Relaxed structures from a DFT study of Ag on W's site at the 1/2⟨111⟩ 71° mixed dislocation in W (Im-3m)

They can include metastable forms and reference structures, such as a clean host or a free molecule. Learned potentials proposed many of the starting structures, and made any amorphous part.

The defect in the dipole's cell (AgW608), relaxed in PBEsol with the first 414 atoms held:
609
Lattice="37.532 0 -0.4553 1.2473 31.2353 0.4388 0 0 8.1959" pbc="T T T"
W 36.922 8.81 -0.157
W 33.022 10.916 -0.154
W 36.726 13.341 -0.213
W 25.342 1.913 -0.13
W 33.29 2.059 -0.055
W 29.279 4.149 -0.1
W 21.42 4.219 -0.142
W 37.208 4.397 -0.07
W 25.363 6.362 -0.116
W 33.159 6.452 -0.11
W 17.566 6.561 -0.118
W 29.231 8.595 -0.12
W 21.526 8.669 -0.101
W 25.385 10.83 -0.106
W 17.797 11.057 -0.054
W 37.399 0.061 0.01
W 13.908 8.953 -0.039
W 6.756 9.249 0.12
W 10.371 11.446 0.058
W 6.653 13.708 0.131
W 2.994 11.273 0.212
W 3.523 6.744 0.343
W 3.838 2.419 0.469
W 7.911 0.322 0.568
W 7.907 4.784 0.565
W 15.943 0.062 0.672
W 20.04 2.066 0.737
W 11.978 2.424 0.666
W 35.546 11.012 0.735
W 27.98 1.911 0.811
W 24.043 4.155 0.781
W 31.907 4.207 0.823
W 16.131 4.413 0.751
W 27.957 6.356 0.797
W 20.171 6.474 0.792
W 35.771 6.537 0.798
W 12.288 6.76 0.789
W 24.091 8.611 0.802
W 31.803 8.641 0.783
W 16.423 8.842 0.838
W 27.934 10.818 0.79
W 20.313 10.959 0.836
W 35.968 2.169 0.872
W 12.826 11.303 0.92
W 16.62 13.393 0.892
W 9.076 9.259 1.008
W 9.16 13.718 0.997
W 12.926 15.843 0.955
W 9.161 18.182 1.005
W 5.337 20.39 1.029
W 12.977 20.359 0.983
W 1.452 22.523 1.033
W 9.16 22.655 1.008
W 13.052 24.835 1.013
W 5.264 24.85 1.003
W 1.271 26.945 0.972
W 9.16 27.111 1.008
W 5.193 29.272 0.968
W 13.122 29.267 1.047
W 5.451 11.428 1.072
W 1.678 13.475 1.123
W 5.385 15.907 1.051
W 1.591 18.018 1.079
W 1.912 8.925 1.174
W 2.36 4.516 1.311
W 6.277 6.861 1.318
W 33.258 31.059 1.315
W 2.561 0.18 1.399
W 6.558 2.53 1.437
W 37.383 29.07 1.386
W 10.575 0.283 1.526
W 37.806 20.226 1.523
W 37.581 24.701 1.46
W 14.682 2.297 1.61
W 10.719 4.663 1.593
W 34.229 13.221 1.635
W 37.92 15.684 1.569
W 22.698 1.971 1.667
W 30.627 1.967 1.747
W 26.66 4.128 1.707
W 18.784 4.309 1.671
W 34.549 4.293 1.742
W 22.768 6.404 1.702
W 30.556 6.389 1.712
W 14.949 6.658 1.708
W 26.66 8.584 1.707
W 18.968 8.748 1.732
W 34.368 8.715 1.682
W 30.483 10.849 1.685
W 22.843 10.88 1.731
W 11.452 9.096 1.848
W 15.3 11.17 1.795
W 19.111 13.28 1.779
W 15.421 15.735 1.838
W 7.911 11.514 1.931
W 11.654 13.638 1.864
W 7.902 15.95 1.929
W 11.69 18.141 1.892
W 15.507 20.279 1.878
W 7.886 20.421 1.924
W 4.017 22.598 1.932
W 11.729 22.629 1.912
W 15.649 24.765 1.923
W 7.863 24.883 1.917
W 3.912 27.032 1.891
W 11.777 27.084 1.933
W 7.839 29.327 1.903
W 4.376 9.074 2.019
W 4.16 13.613 1.998
W 4.102 18.114 1.963
W 15.78 29.173 1.978
W 19.877 31.177 2.043
W 0.517 11.131 2.072
W 0.861 6.637 2.158
W 35.952 31.177 2.249
W 5.245 0.282 2.342
W 1.129 2.289 2.257
W 5.096 4.655 2.27
W 9.261 2.533 2.429
W 13.256 0.18 2.469
W 17.369 2.176 2.541
W 9.531 6.867 2.54
W 36.726 13.341 2.519
W 25.342 1.913 2.602
W 29.279 4.149 2.632
W 21.42 4.219 2.59
W 13.451 4.529 2.555
W 25.363 6.362 2.616
W 33.159 6.452 2.622
W 17.566 6.561 2.614
W 29.231 8.595 2.612
W 21.526 8.669 2.631
W 36.922 8.81 2.575
W 25.385 10.83 2.626
W 33.022 10.916 2.578
W 37.399 0.061 2.742
W 33.29 2.059 2.677
W 37.208 4.397 2.662
W 13.908 8.953 2.693
W 17.797 11.057 2.678
W 14.137 13.515 2.74
W 10.371 11.446 2.79
W 10.42 15.925 2.807
W 14.206 18.062 2.78
W 6.628 18.173 2.849
W 10.435 20.409 2.82
W 6.588 22.644 2.835
W 14.294 22.57 2.815
W 2.66 24.786 2.824
W 10.456 24.877 2.831
W 6.541 27.09 2.815
W 2.529 29.18 2.769
W 10.478 29.326 2.844
W 6.756 9.249 2.852
W 2.994 11.273 2.944
W 6.653 13.708 2.863
W 2.88 15.809 2.904
W 2.798 20.323 2.869
W 14.401 27.02 2.856
W 3.523 6.744 3.075
W 3.838 2.419 3.201
W 7.911 0.322 3.3
W 7.907 4.784 3.297
W 15.943 0.062 3.404
W 11.978 2.424 3.398
W 27.98 1.911 3.543
W 20.04 2.066 3.469
W 24.043 4.155 3.513
W 16.131 4.413 3.483
W 27.957 6.356 3.529
W 20.171 6.474 3.524
W 35.771 6.537 3.53
W 12.288 6.76 3.521
W 24.091 8.611 3.534
W 31.803 8.641 3.515
W 27.934 10.818 3.522
W 35.546 11.012 3.467
W 35.968 2.169 3.604
W 31.907 4.207 3.555
W 16.423 8.842 3.57
W 20.313 10.959 3.568
W 16.62 13.393 3.624
W 9.076 9.259 3.741
W 12.826 11.303 3.652
W 9.16 13.718 3.729
W 12.926 15.843 3.687
W 9.161 18.182 3.737
W 12.977 20.359 3.715
W 9.16 22.655 3.74
W 13.052 24.835 3.745
W 5.264 24.85 3.735
W 1.271 26.945 3.704
W 9.16 27.111 3.74
W 5.193 29.272 3.7
W 5.451 11.428 3.804
W 5.385 15.907 3.783
W 1.591 18.018 3.811
W 5.337 20.39 3.761
W 1.452 22.523 3.765
W 13.122 29.267 3.779
W 1.912 8.925 3.906
W 1.678 13.475 3.855
W 2.36 4.516 4.043
W 6.277 6.861 4.05
W 33.258 31.059 4.047
W 2.561 0.18 4.131
W 37.383 29.07 4.118
W 6.558 2.53 4.169
W 37.581 24.701 4.192
W 10.576 0.283 4.258
W 14.682 2.297 4.342
W 10.719 4.663 4.325
W 37.92 15.684 4.301
W 37.806 20.226 4.255
W 22.698 1.971 4.399
W 26.66 4.128 4.439
W 18.784 4.309 4.403
W 22.768 6.404 4.434
W 30.556 6.389 4.444
W 14.949 6.658 4.44
W 26.66 8.584 4.439
W 34.368 8.715 4.414
W 30.483 10.849 4.417
W 34.229 13.221 4.367
W 30.627 1.967 4.479
W 34.549 4.293 4.474
W 18.968 8.748 4.464
W 22.843 10.88 4.463
W 15.3 11.17 4.526
W 19.111 13.28 4.511
W 11.452 9.096 4.58
W 11.655 13.638 4.596
W 15.421 15.735 4.57
W 11.69 18.141 4.624
W 15.507 20.279 4.61
W 11.729 22.629 4.644
W 7.863 24.883 4.649
W 3.912 27.032 4.623
W 7.839 29.327 4.635
W 7.911 11.514 4.663
W 4.16 13.613 4.73
W 7.902 15.95 4.661
W 4.102 18.114 4.695
W 7.886 20.421 4.656
W 4.017 22.598 4.664
W 15.649 24.765 4.655
W 11.777 27.084 4.665
W 15.78 29.173 4.71
W 4.376 9.074 4.751
W 0.517 11.131 4.804
W 19.877 31.177 4.775
W 0.861 6.637 4.89
W 1.129 2.289 4.989
W 5.096 4.655 5.002
W 35.952 31.177 4.981
W 5.245 0.282 5.074
W 13.256 0.18 5.201
W 9.261 2.533 5.161
W 25.342 1.913 5.334
W 17.369 2.176 5.273
W 21.42 4.219 5.322
W 13.451 4.529 5.287
W 25.363 6.362 5.348
W 17.566 6.561 5.346
W 9.53 6.866 5.272
W 29.231 8.595 5.344
W 36.922 8.81 5.307
W 33.022 10.916 5.31
W 36.726 13.341 5.251
W 33.29 2.059 5.409
W 29.279 4.149 5.364
W 37.207 4.397 5.394
W 33.159 6.452 5.354
W 21.526 8.669 5.363
W 13.908 8.953 5.425
W 25.385 10.83 5.358
W 17.797 11.057 5.41
W 37.399 0.061 5.474
W 10.371 11.446 5.522
W 14.137 13.515 5.472
W 10.42 15.925 5.539
W 14.206 18.062 5.511
W 14.294 22.57 5.547
W 6.541 27.09 5.547
W 2.529 29.18 5.501
W 6.756 9.249 5.584
W 6.653 13.708 5.595
W 2.88 15.809 5.636
W 6.628 18.173 5.581
W 2.798 20.323 5.601
W 10.435 20.409 5.552
W 6.588 22.644 5.567
W 2.66 24.786 5.556
W 10.456 24.877 5.563
W 14.401 27.02 5.588
W 10.478 29.326 5.576
W 2.994 11.273 5.676
W 3.523 6.744 5.807
W 3.838 2.419 5.933
W 7.911 0.322 6.032
W 7.907 4.784 6.029
W 15.943 0.062 6.136
W 11.978 2.424 6.13
W 20.04 2.066 6.201
W 24.043 4.155 6.245
W 16.131 4.413 6.215
W 31.803 8.641 6.246
W 35.546 11.012 6.199
W 27.98 1.911 6.275
W 35.968 2.169 6.336
W 31.907 4.207 6.287
W 27.957 6.356 6.261
W 20.171 6.474 6.256
W 35.771 6.537 6.262
W 12.288 6.76 6.253
W 24.091 8.611 6.266
W 16.423 8.842 6.302
W 27.934 10.818 6.254
W 20.313 10.959 6.3
W 12.826 11.303 6.384
W 16.62 13.393 6.356
W 12.926 15.843 6.419
W 12.977 20.359 6.447
W 1.271 26.945 6.436
W 5.193 29.272 6.432
W 9.076 9.26 6.472
W 5.451 11.428 6.536
W 9.16 13.718 6.46
W 5.385 15.907 6.515
W 1.591 18.018 6.543
W 9.161 18.182 6.469
W 5.337 20.39 6.493
W 1.452 22.523 6.497
W 9.16 22.655 6.472
W 13.052 24.835 6.477
W 5.264 24.85 6.467
W 9.16 27.111 6.472
W 13.122 29.267 6.511
W 1.912 8.925 6.638
W 1.678 13.475 6.587
W 2.36 4.516 6.775
W 6.277 6.861 6.782
W 33.258 31.059 6.779
W 2.561 0.18 6.863
W 6.558 2.53 6.901
W 37.581 24.701 6.924
W 37.383 29.07 6.85
W 10.575 0.283 6.99
W 37.92 15.684 7.033
W 37.806 20.226 6.987
W 22.698 1.971 7.132
W 14.682 2.297 7.074
W 18.784 4.309 7.135
W 10.719 4.663 7.057
W 34.368 8.715 7.146
W 30.483 10.849 7.149
W 34.229 13.221 7.099
W 30.627 1.967 7.211
W 26.66 4.128 7.171
W 34.549 4.293 7.206
W 22.768 6.404 7.166
W 30.556 6.389 7.176
W 14.949 6.658 7.172
W 26.66 8.584 7.171
W 18.968 8.748 7.196
W 22.843 10.88 7.195
W 19.111 13.28 7.243
W 11.452 9.096 7.312
W 15.3 11.17 7.259
W 11.654 13.638 7.328
W 15.421 15.735 7.302
W 15.507 20.279 7.342
W 7.911 11.514 7.395
W 7.902 15.95 7.393
W 4.102 18.114 7.427
W 11.69 18.141 7.356
W 7.886 20.421 7.388
W 4.017 22.598 7.396
W 11.729 22.629 7.376
W 15.649 24.765 7.387
W 7.863 24.883 7.381
W 3.912 27.032 7.355
W 11.777 27.084 7.397
W 15.78 29.173 7.442
W 7.839 29.327 7.367
W 4.376 9.074 7.483
W 0.517 11.131 7.536
W 4.16 13.613 7.462
W 19.877 31.177 7.507
W 0.861 6.637 7.622
W 1.129 2.289 7.721
W 5.096 4.655 7.734
W 35.952 31.177 7.713
W 5.245 0.282 7.806
W 13.256 0.18 7.933
W 9.261 2.532 7.893
W 17.369 2.176 8.005
W 13.451 4.529 8.019
W 9.531 6.866 8.004
W 14.137 13.515 8.204
W 14.206 18.062 8.244
W 2.529 29.18 8.234
W 10.42 15.925 8.271
W 6.628 18.173 8.313
W 2.798 20.323 8.333
W 10.435 20.409 8.284
W 6.588 22.644 8.299
W 14.294 22.57 8.279
W 2.66 24.786 8.288
W 10.456 24.877 8.295
W 14.401 27.02 8.32
W 6.541 27.09 8.279
W 10.478 29.326 8.308
W 2.88 15.809 8.368
W 29.192 13.067 -0.136
W 21.614 13.177 -0.067
W 22.38 26.7 0.157
W 22.566 31.056 0.245
W 26.366 24.404 0.27
W 26.561 28.707 0.292
W 30.576 30.958 0.373
W 30.726 26.586 0.454
W 34.692 28.95 0.458
W 35.303 20.108 0.644
W 34.96 24.603 0.557
W 35.432 15.555 0.689
W 31.658 17.63 0.718
W 31.443 22.169 0.699
W 24.13 13.096 0.82
W 31.717 13.126 0.75
W 27.919 15.29 0.785
W 24.166 17.598 0.842
W 27.897 19.736 0.772
W 24.386 22.131 0.817
W 20.398 15.502 0.873
W 16.709 17.959 0.933
W 20.521 20.067 0.913
W 16.852 22.491 0.98
W 20.881 24.577 1
W 17.038 26.93 1.042
W 25.104 26.577 1.13
W 21.141 28.939 1.105
W 25.244 30.957 1.191
W 29.265 28.712 1.284
W 29.517 24.378 1.404
W 33.46 26.723 1.406
W 33.905 22.315 1.545
W 34.139 17.766 1.593
W 30.366 19.814 1.647
W 26.659 13.058 1.708
W 30.434 15.334 1.663
W 26.664 17.523 1.713
W 26.745 22.007 1.681
W 22.893 15.393 1.756
W 19.201 17.845 1.818
W 22.992 19.933 1.782
W 19.396 22.395 1.87
W 23.543 24.475 1.924
W 19.694 26.823 1.961
W 23.845 28.811 2.054
W 27.909 30.918 2.149
W 27.921 26.469 2.167
W 31.983 28.821 2.248
W 36.144 26.841 2.33
W 36.43 22.428 2.416
W 32.292 24.492 2.375
W 32.94 15.432 2.541
W 36.626 17.898 2.472
W 32.821 19.971 2.504
W 29.191 13.066 2.596
W 25.398 15.313 2.635
W 29.162 17.539 2.581
W 25.447 19.793 2.645
W 29.048 21.979 2.616
W 21.614 13.177 2.665
W 17.91 15.619 2.722
W 21.685 17.719 2.697
W 21.919 22.283 2.734
W 18.023 20.181 2.764
W 18.258 24.678 2.829
W 22.377 26.704 2.891
W 18.454 29.061 2.905
W 26.326 24.395 2.956
W 26.561 28.708 3.024
W 22.565 31.057 2.977
W 30.575 30.959 3.106
W 30.723 26.582 3.183
W 34.692 28.95 3.19
W 34.959 24.602 3.289
W 35.432 15.555 3.421
W 35.302 20.107 3.376
W 31.428 22.169 3.437
W 31.717 13.126 3.483
W 27.919 15.289 3.517
W 31.656 17.629 3.451
W 27.903 19.729 3.513
W 24.131 13.097 3.553
W 20.398 15.503 3.606
W 24.169 17.605 3.575
W 20.519 20.068 3.644
W 24.366 22.129 3.562
W 16.709 17.959 3.666
W 16.853 22.491 3.712
W 20.878 24.578 3.733
W 17.039 26.929 3.775
W 21.142 28.938 3.837
W 25.113 26.573 3.87
W 25.246 30.956 3.923
W 29.264 28.711 4.016
W 29.54 24.379 4.139
W 33.461 26.723 4.136
W 34.138 17.765 4.324
W 33.906 22.313 4.273
W 26.659 13.058 4.44
W 30.435 15.332 4.394
W 26.658 17.52 4.443
W 30.361 19.817 4.381
W 26.719 21.978 4.415
W 22.894 15.393 4.487
W 19.201 17.845 4.55
W 22.988 19.926 4.509
W 19.396 22.395 4.599
W 23.546 24.478 4.652
W 19.694 26.824 4.694
W 23.844 28.813 4.786
W 27.919 26.455 4.9
W 27.91 30.917 4.881
W 31.983 28.822 4.979
W 36.429 22.428 5.149
W 32.3 24.494 5.106
W 36.145 26.841 5.062
W 36.626 17.897 5.205
W 32.818 19.969 5.236
W 29.192 13.066 5.328
W 32.94 15.432 5.274
W 29.165 17.531 5.314
W 21.614 13.178 5.397
W 25.4 15.313 5.367
W 21.683 17.72 5.431
W 25.449 19.796 5.391
W 29.031 21.996 5.362
W 17.91 15.619 5.454
W 18.021 20.182 5.496
W 21.901 22.281 5.469
W 18.256 24.678 5.561
W 22.381 26.701 5.626
W 18.453 29.062 5.637
W 26.329 24.347 5.672
W 22.564 31.058 5.71
W 26.562 28.705 5.757
W 30.575 30.959 5.838
W 30.733 26.589 5.912
W 34.692 28.95 5.921
W 34.959 24.602 6.021
W 35.301 20.108 6.107
W 31.718 13.126 6.215
W 27.918 15.29 6.248
W 35.431 15.555 6.153
W 31.656 17.634 6.184
W 27.905 19.716 6.243
W 31.435 22.169 6.16
W 24.131 13.098 6.285
W 20.399 15.503 6.338
W 24.164 17.596 6.303
W 24.326 22.129 6.275
W 16.709 17.959 6.397
W 20.519 20.066 6.376
W 16.853 22.491 6.445
W 20.877 24.579 6.465
W 17.038 26.929 6.506
W 25.119 26.561 6.598
W 21.142 28.939 6.569
W 29.265 28.711 6.748
W 25.246 30.956 6.655
W 29.582 24.385 6.867
W 33.462 26.724 6.869
W 33.904 22.314 7.005
W 30.434 15.334 7.125
W 34.14 17.765 7.056
W 30.359 19.822 7.115
Ag 26.738 22.061 7.128
W 26.659 13.058 7.172
W 22.894 15.394 7.221
W 26.659 17.516 7.178
W 22.991 19.929 7.243
W 19.2 17.845 7.282
W 19.398 22.396 7.334
W 23.555 24.462 7.385
W 19.694 26.824 7.426
W 23.844 28.813 7.515
W 27.93 26.458 7.627
W 27.909 30.918 7.613
W 31.983 28.822 7.712
W 32.303 24.497 7.842
W 36.145 26.841 7.794
W 36.625 17.897 7.937
W 36.428 22.428 7.88
W 32.939 15.432 8.005
W 29.167 17.532 8.048
W 32.821 19.968 7.967
W 25.401 15.314 8.1
W 25.443 19.786 8.115
W 29.087 21.995 8.093
W 17.91 15.619 8.186
W 21.685 17.723 8.162
W 18.023 20.182 8.229
W 21.909 22.281 8.206
W 18.257 24.678 8.293
W 18.453 29.062 8.369
